Relaxed structures from a DFT study of Sc on Ga's site at the I2 stacking fault on (0001) in GaN (P63mc)

They can include metastable forms and reference structures, such as a clean host or a free molecule. Learned potentials proposed many of the starting structures, and made any amorphous part.

A guest at one site (Ga119N120Sc), relaxed in r2SCAN:
240
Lattice="9.551 -5.5143 0 0 11.0286 0 -1.5918 -0.9191 25.9299" pbc="T T T"
Ga 3.184 0.001 -0.001
Ga 1.593 2.756 -0.001
Ga 4.774 2.756 -0.001
N 4.775 -2.76 1.942
N 7.958 -2.757 1.942
N -0.002 -0.002 1.941
N 6.369 -0.002 1.941
N 7.961 2.758 1.942
N -0.002 5.514 1.942
N 3.184 5.516 1.941
N 6.369 5.514 1.942
N 1.592 8.269 1.942
N 3.184 0.001 1.953
N 1.594 2.755 1.953
N 4.774 2.755 1.953
Ga 6.368 -3.677 2.583
Ga 1.588 -0.923 2.58
Ga 4.78 -0.923 2.58
Ga 7.96 -0.92 2.585
Ga -0.004 1.835 2.58
Ga 3.184 1.837 2.603
Ga 6.372 1.835 2.58
Ga 1.592 4.6 2.58
Ga 4.776 4.6 2.58
Ga 7.959 4.594 2.585
Ga 0 7.352 2.583
Ga 3.184 7.352 2.585
N 6.368 -3.677 4.533
N 1.583 -0.928 4.528
N 4.785 -0.928 4.528
N 7.96 -0.92 4.537
N -0.011 1.833 4.528
N 6.379 1.833 4.528
N 1.59 4.607 4.528
N 4.778 4.607 4.528
N 7.959 4.594 4.537
N 0 7.352 4.533
N 3.184 7.352 4.537
N 3.184 1.837 4.573
Ga 4.778 -2.763 5.178
Ga 7.954 -2.757 5.178
Ga 0 -0.001 5.178
Ga 3.184 -0.034 5.162
Ga 6.368 -0.001 5.178
Ga 1.563 2.773 5.162
Ga 4.805 2.773 5.162
Ga 7.965 2.757 5.178
Ga -0.003 5.518 5.178
Ga 3.184 5.514 5.178
Ga 6.371 5.518 5.178
Ga 1.59 8.266 5.178
N 4.781 -2.781 7.13
N 7.937 -2.751 7.13
N 3.184 -0.117 7.096
N 0.005 0.002 7.133
N 6.363 0.002 7.133
N 1.491 2.815 7.096
N 4.877 2.815 7.096
N 7.982 2.764 7.13
N -0.017 5.53 7.13
N 3.184 5.508 7.133
N 6.385 5.53 7.13
N 1.587 8.247 7.13
Sc 3.184 1.837 7.731
Ga 6.368 -3.677 7.78
Ga 1.583 -0.953 7.772
Ga 4.785 -0.953 7.772
Ga 7.955 -0.917 7.773
Ga -0.033 1.846 7.772
Ga 6.401 1.846 7.772
Ga 1.568 4.619 7.772
Ga 4.8 4.619 7.772
Ga 7.964 4.597 7.773
Ga 3.184 7.347 7.773
Ga 0 7.352 7.78
N 6.368 -3.677 9.732
N 1.592 -0.923 9.728
N 4.776 -0.923 9.728
N 7.959 -0.919 9.727
N -0.003 1.839 9.728
N 6.371 1.839 9.728
N 1.589 4.597 9.728
N 4.779 4.597 9.728
N 7.96 4.595 9.727
N 0 7.352 9.732
N 3.184 7.351 9.727
N 3.184 1.837 9.802
Ga 4.775 -2.761 10.371
Ga 7.957 -2.756 10.371
Ga 0.001 0 10.366
Ga 3.184 -0.009 10.387
Ga 6.367 0 10.366
Ga 1.585 2.761 10.387
Ga 4.783 2.761 10.387
Ga 7.962 2.759 10.371
Ga -0.003 5.514 10.371
Ga 3.184 5.513 10.366
Ga 6.371 5.514 10.371
Ga 1.593 8.268 10.371
N 4.775 -2.76 12.324
N 7.958 -2.756 12.324
N 0.002 0 12.321
N 3.184 -0.009 12.338
N 6.366 0 12.321
N 1.585 2.761 12.338
N 4.783 2.761 12.338
N 7.961 2.758 12.324
N -0.002 5.514 12.324
N 3.184 5.512 12.321
N 6.37 5.514 12.324
N 1.593 8.269 12.324
Ga 7.961 -4.595 12.964
Ga 3.184 -1.845 12.972
Ga 6.366 -1.838 12.964
Ga 1.592 0.918 12.968
Ga 4.776 0.918 12.968
Ga 7.958 0.92 12.964
Ga -0.005 3.679 12.972
Ga 3.184 3.675 12.968
Ga 6.373 3.678 12.972
Ga 1.592 6.43 12.964
Ga 4.776 6.43 12.964
Ga 0.002 9.191 12.964
N 7.96 -4.595 14.918
N 3.184 -1.842 14.923
N 6.367 -1.838 14.918
N 1.592 0.918 14.921
N 4.776 0.918 14.921
N 7.959 0.919 14.918
N -0.002 3.677 14.923
N 3.184 3.676 14.921
N 6.37 3.677 14.923
N 1.592 6.432 14.918
N 4.776 6.432 14.918
N 0.001 9.19 14.918
Ga 6.368 -3.677 15.56
Ga 1.592 -0.92 15.562
Ga 4.775 -0.92 15.562
Ga 7.957 -0.919 15.562
Ga 0 1.838 15.562
Ga 3.184 1.837 15.562
Ga 6.368 1.838 15.562
Ga 1.591 4.594 15.562
Ga 4.776 4.594 15.562
Ga 7.962 4.596 15.562
Ga 3.184 7.349 15.562
Ga 0 7.352 15.56
N 6.368 -3.677 17.511
N 1.592 -0.92 17.513
N 4.776 -0.92 17.513
N 7.959 -0.919 17.513
N 0 1.837 17.513
N 3.184 1.837 17.513
N 6.368 1.838 17.513
N 1.592 4.595 17.513
N 4.776 4.595 17.513
N 7.96 4.595 17.513
N 0 7.352 17.511
N 3.184 7.351 17.513
Ga 7.959 -4.596 18.152
Ga 3.184 -1.839 18.152
Ga 6.367 -1.839 18.152
Ga 1.592 0.918 18.152
Ga 4.776 0.918 18.152
Ga 7.959 0.919 18.152
Ga 0 3.676 18.152
Ga 3.184 3.675 18.152
Ga 6.368 3.676 18.152
Ga 1.592 6.432 18.152
Ga 4.776 6.432 18.152
Ga 0.001 9.19 18.152
N 7.96 -4.596 20.103
N 3.184 -1.839 20.103
N 6.367 -1.839 20.103
N 1.592 0.918 20.103
N 4.776 0.918 20.103
N 7.96 0.918 20.103
N 0 3.675 20.103
N 3.184 3.675 20.103
N 6.368 3.676 20.103
N 1.592 6.433 20.103
N 4.776 6.433 20.103
N 0 9.19 20.103
Ga 6.368 -3.677 20.742
Ga 1.592 -0.92 20.743
Ga 4.775 -0.92 20.743
Ga 7.96 -0.92 20.742
Ga 0 1.837 20.743
Ga 3.184 1.837 20.743
Ga 6.367 1.837 20.742
Ga 1.592 4.594 20.743
Ga 4.776 4.594 20.742
Ga 7.96 4.595 20.743
Ga 0 7.352 20.742
Ga 3.184 7.352 20.742
N 6.368 -3.677 22.693
N 1.592 -0.919 22.694
N 4.775 -0.919 22.694
N 7.96 -0.92 22.693
N 0.001 1.837 22.694
N 3.183 1.837 22.694
N 6.367 1.837 22.693
N 1.592 4.594 22.694
N 4.775 4.594 22.693
N 7.96 4.595 22.694
N 0 7.352 22.693
N 3.184 7.352 22.693
Ga 7.96 -4.596 23.334
Ga 3.183 -1.838 23.334
Ga 6.368 -1.839 23.331
Ga 1.592 0.918 23.335
Ga 4.775 0.919 23.334
Ga 7.959 0.918 23.332
Ga 0 3.675 23.334
Ga 3.184 3.675 23.334
Ga 6.368 3.676 23.331
Ga 1.592 6.433 23.331
Ga 4.776 6.433 23.332
Ga 0.001 9.19 23.334
N 7.961 -4.595 25.285
N 3.183 -1.838 25.285
N 6.368 -1.839 25.281
N 1.592 0.918 25.287
N 4.775 0.919 25.285
N 7.959 0.918 25.282
N 0 3.674 25.285
N 3.184 3.674 25.285
N 6.368 3.676 25.281
N 1.592 6.433 25.281
N 4.776 6.433 25.282
N 0.002 9.19 25.285
Ga 6.367 -3.676 25.922
Ga 4.776 -0.92 25.922
Ga 7.958 -0.92 25.922
Ga 6.368 1.838 25.922
Ga 1.592 4.595 25.921
Ga 4.777 4.595 25.922
Ga 0.001 7.351 25.922
Ga 3.184 7.351 25.922
Ga -1.592 10.108 25.922

A guest at one site (Ga119N120Sc), relaxed in r2SCAN:
240
Lattice="9.551 -5.5143 0 0 11.0286 0 -1.5918 -0.9191 25.9299" pbc="T T T"
Ga 7.957 -2.755 0.002
Ga 0 0.001 -0.002
Ga 3.183 -0.009 0.018
Ga 6.366 0.001 -0.002
Ga 9.548 0.001 0.002
Ga 1.583 2.762 0.018
Ga 4.783 2.762 0.018
Ga 7.961 2.759 0.002
Ga 3.183 5.514 -0.002
Ga 6.369 5.516 0.002
Ga 1.592 8.269 0.002
Ga 4.775 8.269 0.002
N 4.775 -2.758 1.954
N 7.957 -2.756 1.954
N 0 0.001 1.952
N 3.183 -0.008 1.966
N 6.366 0.001 1.952
N 1.584 2.761 1.966
N 4.782 2.761 1.966
N 7.96 2.758 1.953
N -0.002 5.515 1.953
N 3.183 5.514 1.952
N 6.368 5.515 1.953
N 1.591 8.27 1.953
Ga 6.367 -3.676 2.594
Ga 1.589 -0.922 2.598
Ga 4.777 -0.922 2.598
Ga 7.958 -0.918 2.594
Ga -0.004 1.838 2.598
Ga 3.183 1.838 2.588
Ga 6.37 1.838 2.598
Ga 1.59 4.599 2.598
Ga 4.776 4.599 2.598
Ga 7.96 4.596 2.593
Ga 0 7.353 2.594
Ga 3.183 7.352 2.593
N 6.367 -3.676 4.545
N 1.59 -0.92 4.548
N 4.777 -0.92 4.548
N 7.959 -0.919 4.545
N -0.002 1.837 4.548
N 3.183 1.838 4.543
N 6.368 1.837 4.548
N 1.591 4.597 4.548
N 4.775 4.597 4.548
N 7.959 4.595 4.545
N 0 7.353 4.545
N 3.183 7.353 4.545
Ga 4.775 -2.758 5.186
Ga 7.958 -2.757 5.186
Ga -0.001 0 5.187
Ga 3.183 0.001 5.184
Ga 6.368 0 5.187
Ga 1.592 2.757 5.184
Ga 4.775 2.757 5.184
Ga 7.959 2.758 5.186
Ga -0.001 5.515 5.186
Ga 3.183 5.515 5.187
Ga 6.367 5.515 5.186
Ga 1.591 8.271 5.186
N 4.775 -2.757 7.137
N 7.958 -2.757 7.137
N -0.001 0 7.138
N 3.183 0 7.135
N 6.367 0 7.138
N 1.591 2.757 7.135
N 4.775 2.757 7.135
N 7.959 2.758 7.137
N -0.001 5.515 7.137
N 3.183 5.515 7.138
N 6.367 5.515 7.137
N 1.591 8.271 7.137
Ga 6.367 -3.676 7.777
Ga 1.592 -0.919 7.776
Ga 4.775 -0.919 7.776
Ga 7.959 -0.919 7.777
Ga 0 1.839 7.776
Ga 3.183 1.838 7.775
Ga 6.367 1.839 7.776
Ga 1.591 4.595 7.776
Ga 4.775 4.595 7.776
Ga 7.959 4.596 7.777
Ga 0 7.353 7.777
Ga 3.183 7.353 7.777
N 6.367 -3.676 9.728
N 1.591 -0.919 9.727
N 4.775 -0.919 9.727
N 7.958 -0.919 9.728
N 0 1.838 9.727
N 3.183 1.838 9.727
N 6.367 1.839 9.727
N 1.591 4.595 9.727
N 4.775 4.595 9.727
N 7.959 4.596 9.728
N 0 7.352 9.728
N 3.183 7.352 9.728
Ga 4.775 -2.757 10.365
Ga 7.959 -2.757 10.365
Ga 0 0 10.366
Ga 3.183 0 10.366
Ga 6.366 0.001 10.365
Ga 1.591 2.757 10.366
Ga 4.775 2.757 10.365
Ga 7.959 2.757 10.365
Ga 0 5.514 10.365
Ga 3.183 5.514 10.365
Ga 6.367 5.515 10.365
Ga 1.591 8.272 10.365
N 4.774 -2.757 12.318
N 7.959 -2.757 12.318
N 0 0 12.319
N 3.183 0.001 12.319
N 6.366 0.001 12.318
N 1.591 2.757 12.319
N 4.775 2.757 12.318
N 7.959 2.758 12.318
N -0.001 5.514 12.318
N 3.183 5.514 12.318
N 6.367 5.515 12.318
N 1.591 8.272 12.318
Ga 7.959 -4.595 12.96
Ga 3.182 -1.838 12.96
Ga 6.367 -1.838 12.957
Ga 1.591 0.919 12.961
Ga 4.774 0.92 12.96
Ga 7.959 0.919 12.958
Ga -0.001 3.676 12.96
Ga 3.183 3.676 12.96
Ga 6.367 3.677 12.957
Ga 1.591 6.433 12.957
Ga 4.775 6.434 12.958
Ga 0 9.191 12.96
N 7.96 -4.594 14.913
N 3.182 -1.837 14.913
N 6.367 -1.838 14.909
N 1.591 0.919 14.914
N 4.774 0.92 14.913
N 7.959 0.919 14.91
N -0.001 3.675 14.913
N 3.183 3.675 14.913
N 6.367 3.677 14.909
N 1.591 6.433 14.909
N 4.775 6.434 14.91
N 0.001 9.191 14.913
Ga 6.366 -3.675 15.552
Ga 1.591 -0.917 15.559
Ga 4.775 -0.919 15.552
Ga 7.958 -0.919 15.552
Ga 0.001 1.838 15.559
Ga 3.182 1.838 15.559
Ga 6.367 1.839 15.552
Ga 1.591 4.596 15.552
Ga 4.776 4.596 15.552
Ga 7.958 4.595 15.552
Ga 0 7.352 15.552
Ga 3.183 7.352 15.552
N 6.365 -3.675 17.502
N 1.591 -0.917 17.513
N 4.777 -0.92 17.501
N 7.957 -0.918 17.502
N 0.001 1.837 17.513
N 3.181 1.837 17.513
N 6.368 1.84 17.502
N 1.591 4.598 17.501
N 4.777 4.596 17.502
N 7.957 4.594 17.501
N 0 7.351 17.502
N 3.183 7.351 17.502
Ga 7.954 -4.597 18.14
Ga 3.187 -1.841 18.14
Ga 6.367 -1.838 18.145
Ga 4.78 0.917 18.14
Ga 7.959 0.919 18.143
Ga -0.001 3.682 18.14
Ga 3.184 3.682 18.14
Ga 6.366 3.676 18.145
Ga 1.591 6.434 18.145
Ga 4.775 6.434 18.143
Ga -0.005 9.188 18.14
Ga 1.591 0.919 18.163
N 7.947 -4.599 20.088
N 3.193 -1.846 20.088
N 6.367 -1.838 20.097
N 1.591 0.919 20.133
N 4.787 0.915 20.088
N 7.959 0.919 20.092
N -0.003 3.689 20.088
N 3.185 3.689 20.088
N 6.366 3.676 20.097
N 1.591 6.434 20.097
N 4.775 6.434 20.093
N -0.01 9.183 20.088
Ga 6.361 -3.675 20.738
Ga 1.591 -0.952 20.722
Ga 4.775 -0.919 20.738
Ga 7.955 -0.915 20.738
Ga 6.372 1.839 20.738
Ga -0.029 1.855 20.722
Ga 3.212 1.855 20.722
Ga 1.591 4.596 20.738
Ga 4.779 4.6 20.738
Ga 7.958 4.595 20.738
Ga -0.002 7.347 20.738
Ga 3.185 7.347 20.738
N 6.344 -3.669 22.69
N 1.591 -1.035 22.657
N 4.77 -0.916 22.693
N 7.941 -0.903 22.69
N 6.39 1.846 22.69
N -0.101 1.896 22.657
N 3.284 1.896 22.657
N 1.591 4.59 22.693
N 4.793 4.612 22.69
N 7.964 4.598 22.693
N -0.006 7.329 22.69
N 3.188 7.329 22.69
Ga 7.926 -4.587 23.332
Ga 3.192 -1.871 23.332
Ga 6.363 -1.835 23.333
Sc 1.591 0.919 23.294
Ga 4.808 0.928 23.332
Ga 7.959 0.919 23.339
Ga -0.024 3.701 23.332
Ga 3.207 3.701 23.332
Ga 6.371 3.679 23.333
Ga 1.591 6.428 23.333
Ga 4.775 6.434 23.339
Ga -0.01 9.158 23.332
N 7.955 -4.594 25.288
N 3.184 -1.842 25.288
N 6.366 -1.838 25.287
N 4.779 0.92 25.288
N 7.959 0.919 25.291
N -0.003 3.679 25.288
N 3.186 3.679 25.288
N 6.368 3.677 25.287
N 1.591 6.433 25.287
N 4.775 6.433 25.291
N -0.001 9.187 25.288
N 1.591 0.919 25.364

A guest at one site (Ga119N120Sc), relaxed in r2SCAN:
240
Lattice="9.551 -5.5143 0 0 11.0286 0 -1.5918 -0.9191 25.9299" pbc="T T T"
Ga 6.367 0 0.001
Ga 3.184 5.514 0.001
N 4.776 -2.757 1.949
N 7.959 -2.753 1.95
N 3.187 -0.001 1.95
N 1.593 2.761 1.95
N 4.775 2.757 1.949
N 7.957 2.755 1.95
N 0 5.515 1.949
N 6.364 5.513 1.95
N 1.595 8.269 1.95
N 0 0 2.026
N 6.368 0 1.953
N 3.184 5.514 1.953
Ga 6.368 -3.676 2.59
Ga 1.6 -0.924 2.61
Ga 4.778 -0.921 2.594
Ga 7.96 -0.916 2.594
Ga 0 1.848 2.61
Ga 3.183 1.838 2.59
Ga 6.365 1.837 2.594
Ga 1.592 4.598 2.594
Ga 4.774 4.594 2.594
Ga 7.951 4.591 2.61
Ga 0 7.353 2.59
Ga 3.186 7.351 2.594
N 6.368 -3.677 4.544
N 4.777 -0.92 4.546
N 7.959 -0.917 4.546
N 3.183 1.838 4.544
N 6.366 1.838 4.546
N 1.592 4.597 4.546
N 4.775 4.595 4.546
N 0 7.353 4.544
N 3.185 7.352 4.546
N 1.599 -0.923 4.558
N 0 1.846 4.558
N 7.952 4.591 4.558
Ga 4.777 -2.758 5.186
Ga 7.957 -2.754 5.19
Ga 0 0 5.18
Ga 3.187 0.001 5.19
Ga 6.368 0 5.186
Ga 1.594 2.76 5.19
Ga 4.775 2.757 5.186
Ga 7.958 2.754 5.19
Ga 0 5.515 5.186
Ga 3.184 5.514 5.186
Ga 6.364 5.515 5.19
Ga 1.593 8.268 5.19
N 4.776 -2.757 7.137
N 7.958 -2.756 7.14
N 0 0 7.135
N 3.185 0.001 7.14
N 6.368 0 7.137
N 1.594 2.758 7.14
N 4.776 2.757 7.137
N 7.959 2.756 7.14
N 0 5.514 7.137
N 3.184 5.514 7.137
N 6.366 5.515 7.14
N 1.592 8.27 7.14
Ga 6.367 -3.676 7.779
Ga 1.592 -0.919 7.776
Ga 4.776 -0.919 7.778
Ga 7.959 -0.918 7.778
Ga 0 1.838 7.776
Ga 3.185 1.839 7.779
Ga 6.367 1.838 7.778
Ga 1.592 4.596 7.778
Ga 4.775 4.595 7.778
Ga 7.96 4.596 7.776
Ga 0 7.352 7.779
Ga 3.184 7.352 7.778
N 6.367 -3.676 9.73
N 1.592 -0.919 9.728
N 4.776 -0.919 9.729
N 7.96 -0.919 9.729
N 0 1.838 9.728
N 3.184 1.838 9.73
N 6.367 1.838 9.729
N 1.592 4.596 9.729
N 4.775 4.595 9.729
N 7.959 4.595 9.728
N 0 7.352 9.73
N 3.184 7.352 9.729
Ga 4.776 -2.757 10.368
Ga 7.96 -2.757 10.366
Ga 0 0 10.366
Ga 3.184 0 10.366
Ga 6.368 0 10.367
Ga 1.592 2.757 10.366
Ga 4.776 2.757 10.368
Ga 7.959 2.758 10.366
Ga 0 5.514 10.368
Ga 3.184 5.515 10.367
Ga 6.368 5.514 10.366
Ga 1.592 8.272 10.366
N 4.775 -2.757 12.321
N 7.96 -2.757 12.32
N 0 0 12.319
N 3.184 0 12.32
N 6.368 0 12.32
N 1.592 2.757 12.32
N 4.776 2.757 12.321
N 7.959 2.757 12.32
N 0 5.514 12.321
N 3.184 5.515 12.32
N 6.368 5.514 12.32
N 1.592 8.272 12.32
Ga 7.959 -4.595 12.96
Ga 3.183 -1.838 12.96
Ga 6.368 -1.838 12.96
Ga 1.592 0.919 12.96
Ga 4.776 0.919 12.96
Ga 7.959 0.92 12.961
Ga 0 3.676 12.96
Ga 3.184 3.676 12.96
Ga 6.368 3.676 12.961
Ga 1.592 6.434 12.96
Ga 4.776 6.433 12.961
Ga 0 9.191 12.96
N 7.959 -4.596 14.914
N 3.183 -1.838 14.913
N 6.368 -1.839 14.913
N 1.591 0.919 14.913
N 4.776 0.919 14.913
N 7.959 0.92 14.914
N 0 3.676 14.913
N 3.184 3.677 14.913
N 6.368 3.677 14.914
N 1.591 6.434 14.913
N 4.776 6.433 14.914
N 0 9.191 14.914
Ga 6.368 -3.677 15.556
Ga 1.591 -0.919 15.556
Ga 4.776 -0.919 15.554
Ga 7.959 -0.919 15.554
Ga -0.001 1.838 15.556
Ga 3.184 1.838 15.554
Ga 6.367 1.839 15.556
Ga 1.592 4.595 15.554
Ga 4.776 4.595 15.556
Ga 7.959 4.595 15.557
Ga 0 7.353 15.556
Ga 3.184 7.352 15.554
N 6.369 -3.677 17.508
N 1.591 -0.92 17.507
N 4.776 -0.919 17.504
N 7.959 -0.919 17.504
N -0.001 1.838 17.507
N 3.184 1.838 17.504
N 6.367 1.84 17.508
N 1.592 4.595 17.504
N 4.777 4.594 17.508
N 7.959 4.595 17.509
N 0 7.354 17.508
N 3.184 7.352 17.504
Ga 3.184 -1.839 18.144
Ga 6.368 -1.837 18.144
Ga 1.593 0.92 18.144
Ga 4.775 0.919 18.144
Ga 7.959 0.918 18.144
Ga 0 3.677 18.144
Ga 3.183 3.676 18.144
Ga 1.593 6.433 18.144
Ga 4.775 6.434 18.144
Ga 7.959 -4.597 18.15
Ga 6.369 3.677 18.15
Ga -0.001 9.191 18.15
N 7.959 -4.597 20.105
N 3.185 -1.839 20.094
N 6.368 -1.836 20.094
N 1.594 0.92 20.093
N 4.774 0.919 20.094
N 7.959 0.917 20.093
N 0 3.678 20.094
N 3.182 3.675 20.094
N 6.369 3.677 20.105
N 1.594 6.433 20.094
N 4.774 6.435 20.093
N -0.002 9.192 20.105
Ga 6.363 -3.673 20.732
Ga 1.597 -0.917 20.732
Ga 4.776 -0.919 20.735
Ga 7.959 -0.92 20.737
Ga 0.004 1.841 20.732
Ga 3.184 1.838 20.737
Ga 6.367 1.833 20.732
Ga 1.592 4.595 20.735
Ga 4.771 4.598 20.732
Ga 0 7.347 20.732
Ga 3.183 7.353 20.737
Ga 7.959 4.595 20.755
N 6.358 -3.668 22.68
N 1.603 -0.915 22.68
N 4.776 -0.919 22.685
N 7.959 -0.92 22.689
N 0.01 1.846 22.68
N 3.184 1.838 22.689
N 6.365 1.826 22.68
N 1.592 4.595 22.685
N 4.764 4.6 22.68
N 7.959 4.595 22.725
N 0.002 7.34 22.68
N 3.183 7.353 22.689
Ga 7.959 -4.562 23.314
Ga 3.189 -1.839 23.33
Ga 6.366 -1.833 23.33
Ga 1.592 0.919 23.33
Ga 4.772 0.915 23.33
Ga 7.959 0.919 23.33
Ga 0.002 3.682 23.33
Ga 3.178 3.675 23.33
Ga 6.339 3.66 23.314
Ga 1.596 6.429 23.33
Ga 4.775 6.434 23.33
Ga 0.029 9.174 23.314
N 7.959 -4.479 25.249
N 6.267 3.618 25.249
N 0.101 9.133 25.249
N 3.207 -1.845 25.282
N 6.362 -1.815 25.282
N 1.587 0.916 25.285
N 4.758 0.903 25.282
N 7.959 0.925 25.285
N 0.005 3.7 25.282
N 3.161 3.669 25.282
N 1.61 6.417 25.282
N 4.781 6.431 25.285
Ga 3.188 -3.679 25.925
Ga 6.358 -3.643 25.924
Ga 1.625 -0.927 25.924
Ga 3.179 1.836 25.925
Ga 6.344 1.814 25.924
Ga 0.009 1.871 25.924
Ga -1.592 4.6 25.925
Ga 4.743 4.587 25.924
Sc 7.959 4.595 25.886
Ga 0.024 7.328 25.924
